Relaxed structures from a DFT study of CCHCHCHCHCC adsorbed on Mo(110)

They can include metastable forms and reference structures, such as a clean host or a free molecule. Learned potentials proposed many of the starting structures, and made any amorphous part.

A slab (C7H4Mo64), relaxed in rev-vdW-DF2 with the first 32 atoms held:
75
Lattice="10.9074 0 0 -3.6358 10.2836 0 0 0 22.5" pbc="T T F"
Mo 0 0 6
Mo 2.727 0 6
Mo 5.454 0 6
Mo 8.181 0 6
Mo -0.909 2.571 6
Mo 1.818 2.571 6
Mo 4.545 2.571 6
Mo 7.272 2.571 6
Mo -1.818 5.142 6
Mo 0.909 5.142 6
Mo 3.636 5.142 6
Mo 6.363 5.142 6
Mo -2.727 7.713 6
Mo 0 7.713 6
Mo 2.727 7.713 6
Mo 5.454 7.713 6
Mo 0.909 1.285 8.226
Mo 3.636 1.285 8.226
Mo 6.363 1.285 8.226
Mo 9.089 1.285 8.226
Mo 0 3.856 8.226
Mo 2.727 3.856 8.226
Mo 5.454 3.856 8.226
Mo 8.181 3.856 8.226
Mo -0.909 6.427 8.226
Mo 1.818 6.427 8.226
Mo 4.545 6.427 8.226
Mo 7.272 6.427 8.226
Mo -1.818 8.998 8.226
Mo 0.909 8.998 8.226
Mo 3.636 8.998 8.226
Mo 6.363 8.998 8.226
Mo 9.996 2.546 10.44
Mo 9.091 5.103 10.431
Mo 3.638 5.174 10.429
Mo 7.254 10.26 10.433
Mo 2.725 0.008 10.487
Mo 5.454 0.022 10.456
Mo 8.171 0.001 10.468
Mo 1.809 2.569 10.481
Mo 4.541 2.584 10.471
Mo 7.266 2.569 10.458
Mo 0.907 5.133 10.485
Mo 6.368 5.147 10.458
Mo -2.716 7.702 10.472
Mo 0.007 7.713 10.471
Mo 2.721 7.744 10.454
Mo 5.454 7.716 10.459
Mo 0.897 1.29 12.622
Mo 6.354 1.288 12.602
Mo 9.047 1.292 12.599
Mo 5.493 3.867 12.59
Mo 8.223 3.865 12.589
Mo -0.948 6.41 12.62
Mo 7.237 6.439 12.597
Mo 4.574 6.465 12.591
Mo 0.903 9.045 12.638
Mo 3.644 8.998 12.599
Mo 6.361 9.018 12.591
Mo 3.643 1.307 12.708
Mo 2.84 3.942 12.654
Mo 1.879 6.401 12.705
Mo -1.885 9.021 12.711
Mo -0.073 3.834 12.758
C 2.254 2.34 13.927
C -0.562 8.093 13.988
C 0.375 7.108 14.232
C 1.067 2.657 14.679
C 1.716 5.073 14.73
C 0.662 4.045 14.864
C 1.45 6.494 14.923
H 2.698 4.758 15.132
H 0.563 1.913 15.315
H -0.166 4.241 15.556
H 2.12 7.083 15.557

A slab (C7H4Mo64), relaxed in rev-vdW-DF2 with the first 32 atoms held:
75
Lattice="10.9074 0 0 -3.6358 10.2836 0 0 0 22.5" pbc="T T F"
Mo 0 0 6
Mo 2.727 0 6
Mo 5.454 0 6
Mo 8.181 0 6
Mo -0.909 2.571 6
Mo 1.818 2.571 6
Mo 4.545 2.571 6
Mo 7.272 2.571 6
Mo -1.818 5.142 6
Mo 0.909 5.142 6
Mo 3.636 5.142 6
Mo 6.363 5.142 6
Mo -2.727 7.713 6
Mo 0 7.713 6
Mo 2.727 7.713 6
Mo 5.454 7.713 6
Mo 0.909 1.285 8.226
Mo 3.636 1.285 8.226
Mo 6.363 1.285 8.226
Mo 9.089 1.285 8.226
Mo 0 3.856 8.226
Mo 2.727 3.856 8.226
Mo 5.454 3.856 8.226
Mo 8.181 3.856 8.226
Mo -0.909 6.427 8.226
Mo 1.818 6.427 8.226
Mo 4.545 6.427 8.226
Mo 7.272 6.427 8.226
Mo -1.818 8.998 8.226
Mo 0.909 8.998 8.226
Mo 3.636 8.998 8.226
Mo 6.363 8.998 8.226
Mo 4.536 2.542 10.429
Mo -0.911 2.603 10.441
Mo -2.713 7.727 10.437
Mo 2.702 7.694 10.426
Mo 2.725 -0.001 10.464
Mo 10.902 0.008 10.46
Mo 1.817 2.571 10.466
Mo 7.271 2.573 10.487
Mo 0.905 5.139 10.46
Mo 3.636 5.13 10.47
Mo 6.371 5.141 10.468
Mo 9.077 5.155 10.48
Mo 0 7.714 10.466
Mo 5.448 7.714 10.488
Mo 1.825 10.275 10.483
Mo 4.54 10.274 10.457
Mo 0.932 1.283 12.594
Mo 3.646 1.303 12.603
Mo 9.103 1.258 12.626
Mo 5.434 3.843 12.627
Mo 0.038 3.864 12.607
Mo 2.698 3.855 12.592
Mo -0.886 6.449 12.594
Mo 7.271 6.435 12.647
Mo 1.801 6.457 12.611
Mo 6.437 8.948 12.644
Mo -1.834 8.987 12.598
Mo 0.932 9.015 12.619
Mo 6.305 1.338 12.652
Mo 4.426 6.48 12.68
Mo 3.638 9.047 12.69
Mo 8.282 3.886 12.768
C 5.724 5.588 13.946
C 4.981 9.891 13.98
C 6.719 4.658 14.218
C 8.031 1.911 14.624
H 6.922 1.731 14.724
C 8.885 0.744 14.794
C 8.52 3.205 15.088
C 7.816 4.42 15.085
H 9.753 0.807 15.461
H 9.48 3.185 15.612
H 8.241 5.267 15.635

A slab (C7H4Mo64), relaxed in rev-vdW-DF2 with the first 32 atoms held:
75
Lattice="10.9074 0 0 -3.6358 10.2836 0 0 0 22.5" pbc="T T F"
Mo 0 0 6
Mo 2.727 0 6
Mo 5.454 0 6
Mo 8.181 0 6
Mo -0.909 2.571 6
Mo 1.818 2.571 6
Mo 4.545 2.571 6
Mo 7.272 2.571 6
Mo -1.818 5.142 6
Mo 0.909 5.142 6
Mo 3.636 5.142 6
Mo 6.363 5.142 6
Mo -2.727 7.713 6
Mo 0 7.713 6
Mo 2.727 7.713 6
Mo 5.454 7.713 6
Mo 0.909 1.285 8.226
Mo 3.636 1.285 8.226
Mo 6.363 1.285 8.226
Mo 9.089 1.285 8.226
Mo 0 3.856 8.226
Mo 2.727 3.856 8.226
Mo 5.454 3.856 8.226
Mo 8.181 3.856 8.226
Mo -0.909 6.427 8.226
Mo 1.818 6.427 8.226
Mo 4.545 6.427 8.226
Mo 7.272 6.427 8.226
Mo -1.818 8.998 8.226
Mo 0.909 8.998 8.226
Mo 3.636 8.998 8.226
Mo 6.363 8.998 8.226
Mo -0.892 2.59 10.428
Mo 0.941 5.17 10.419
Mo -0.025 7.691 10.432
Mo 4.522 10.268 10.442
Mo 2.72 0.003 10.471
Mo 10.9 0.007 10.462
Mo 1.815 2.588 10.479
Mo 4.567 2.562 10.491
Mo 7.298 2.566 10.461
Mo -1.811 5.147 10.477
Mo 3.646 5.142 10.456
Mo 6.367 5.141 10.458
Mo 2.711 7.709 10.465
Mo 5.452 7.715 10.468
Mo 8.173 7.721 10.455
Mo 1.818 10.28 10.486
Mo 9.11 1.241 12.613
Mo 0.94 1.253 12.645
Mo 2.691 3.885 12.618
Mo 5.468 3.872 12.607
Mo 8.159 3.878 12.635
Mo -0.895 6.441 12.566
Mo 1.837 6.385 12.59
Mo 4.558 6.401 12.611
Mo 7.263 6.431 12.609
Mo 6.422 8.949 12.628
Mo -1.868 9.016 12.611
Mo 0.867 8.956 12.592
Mo 3.564 1.344 12.722
Mo 6.399 1.353 12.743
Mo 0.004 3.866 12.66
Mo 3.696 8.966 12.709
C 4.784 0.368 13.973
C 9.664 2.903 13.962
C 2.23 9.815 14.147
C 8.176 1.058 14.682
C 9.447 1.763 14.777
H 7.258 1.662 14.892
C 3.257 9.243 14.98
C 4.487 9.918 15.015
H 10.247 1.318 15.388
H 3.097 8.303 15.511
H 5.343 9.462 15.528

A slab (C7H4Mo64), relaxed in rev-vdW-DF2 with the first 32 atoms held:
75
Lattice="10.9074 0 0 -3.6358 10.2836 0 0 0 22.5" pbc="T T F"
Mo 0 0 6
Mo 2.727 0 6
Mo 5.454 0 6
Mo 8.181 0 6
Mo -0.909 2.571 6
Mo 1.818 2.571 6
Mo 4.545 2.571 6
Mo 7.272 2.571 6
Mo -1.818 5.142 6
Mo 0.909 5.142 6
Mo 3.636 5.142 6
Mo 6.363 5.142 6
Mo -2.727 7.713 6
Mo 0 7.713 6
Mo 2.727 7.713 6
Mo 5.454 7.713 6
Mo 0.909 1.285 8.226
Mo 3.636 1.285 8.226
Mo 6.363 1.285 8.226
Mo 9.089 1.285 8.226
Mo 0 3.856 8.226
Mo 2.727 3.856 8.226
Mo 5.454 3.856 8.226
Mo 8.181 3.856 8.226
Mo -0.909 6.427 8.226
Mo 1.818 6.427 8.226
Mo 4.545 6.427 8.226
Mo 7.272 6.427 8.226
Mo -1.818 8.998 8.226
Mo 0.909 8.998 8.226
Mo 3.636 8.998 8.226
Mo 6.363 8.998 8.226
Mo 4.527 2.567 10.447
Mo 6.397 5.161 10.423
Mo 2.724 7.714 10.449
Mo 5.432 7.726 10.44
Mo -0.936 10.26 10.404
Mo 5.433 -0.001 10.487
Mo 8.17 0.016 10.455
Mo 1.822 2.559 10.468
Mo 7.255 2.578 10.466
Mo 9.983 2.579 10.487
Mo -1.805 5.144 10.464
Mo 0.939 5.117 10.452
Mo 3.648 5.122 10.468
Mo -2.725 7.722 10.481
Mo -0.003 7.721 10.478
Mo -3.631 10.28 10.482
Mo 0.894 1.233 12.62
Mo 3.543 1.202 12.627
Mo 6.422 1.268 12.622
Mo 9.064 1.31 12.633
Mo 0.105 3.776 12.612
Mo 5.489 3.91 12.63
Mo -0.767 6.336 12.587
Mo 1.85 6.39 12.597
Mo 4.529 6.463 12.585
Mo 7.163 6.512 12.605
Mo 0.899 9.004 12.6
Mo 3.623 9.006 12.62
Mo 6.267 9.063 12.598
Mo 2.764 3.841 12.732
Mo 8.25 3.903 12.792
Mo -1.86 8.886 12.755
C 4.223 2.734 13.934
C -2.174 7.275 13.987
C 8.477 5.928 14.213
C 5.522 2.686 14.536
H 5.99 1.674 14.748
C 6.388 3.825 14.763
H 5.922 4.782 15.035
C 8.733 4.752 14.997
C 7.811 3.675 15.073
H -1.216 4.657 15.519
H 8.139 2.764 15.582

A slab (C7H4Mo64), relaxed in rev-vdW-DF2 with the first 32 atoms held:
75
Lattice="10.9074 0 0 -3.6358 10.2836 0 0 0 22.5" pbc="T T F"
Mo 0 0 6
Mo 2.727 0 6
Mo 5.454 0 6
Mo 8.181 0 6
Mo -0.909 2.571 6
Mo 1.818 2.571 6
Mo 4.545 2.571 6
Mo 7.272 2.571 6
Mo -1.818 5.142 6
Mo 0.909 5.142 6
Mo 3.636 5.142 6
Mo 6.363 5.142 6
Mo -2.727 7.713 6
Mo 0 7.713 6
Mo 2.727 7.713 6
Mo 5.454 7.713 6
Mo 0.909 1.285 8.226
Mo 3.636 1.285 8.226
Mo 6.363 1.285 8.226
Mo 9.089 1.285 8.226
Mo 0 3.856 8.226
Mo 2.727 3.856 8.226
Mo 5.454 3.856 8.226
Mo 8.181 3.856 8.226
Mo -0.909 6.427 8.226
Mo 1.818 6.427 8.226
Mo 4.545 6.427 8.226
Mo 7.272 6.427 8.226
Mo -1.818 8.998 8.226
Mo 0.909 8.998 8.226
Mo 3.636 8.998 8.226
Mo 6.363 8.998 8.226
Mo -0.893 2.59 10.4
Mo 0.912 5.175 10.45
Mo 2.739 7.707 10.372
Mo 4.531 10.268 10.429
Mo 2.712 0.008 10.468
Mo 10.902 0 10.467
Mo 1.817 2.576 10.483
Mo 4.549 2.565 10.467
Mo 7.273 2.565 10.476
Mo -1.805 5.144 10.491
Mo 3.633 5.141 10.484
Mo 6.363 5.135 10.457
Mo 0.019 7.726 10.459
Mo 5.448 7.706 10.472
Mo 8.177 7.711 10.465
Mo 1.823 10.281 10.498
Mo 3.616 1.296 12.622
Mo 9.105 1.289 12.57
Mo 2.776 3.8 12.627
Mo 5.465 3.823 12.625
Mo 8.139 3.886 12.632
Mo 1.84 6.443 12.647
Mo 4.544 6.414 12.61
Mo 7.226 6.416 12.623
Mo 6.346 8.938 12.626
Mo -1.87 8.999 12.608
Mo 0.923 8.994 12.592
Mo 0.878 1.243 12.729
Mo 6.328 1.288 12.651
Mo -0.013 3.762 12.664
Mo -1.005 6.461 12.696
Mo 3.631 8.992 12.671
C 0.656 5.521 13.984
C 4.723 10.123 13.972
C -0.58 5.104 14.384
C 10.283 1.302 14.649
C -1.088 3.792 14.642
C 8.87 0.91 14.765
C -0.157 2.674 14.823
H 0.119 0.499 14.867
H 8.735 3.675 14.874
H 8.226 1.482 15.445
H 0.752 2.858 15.404
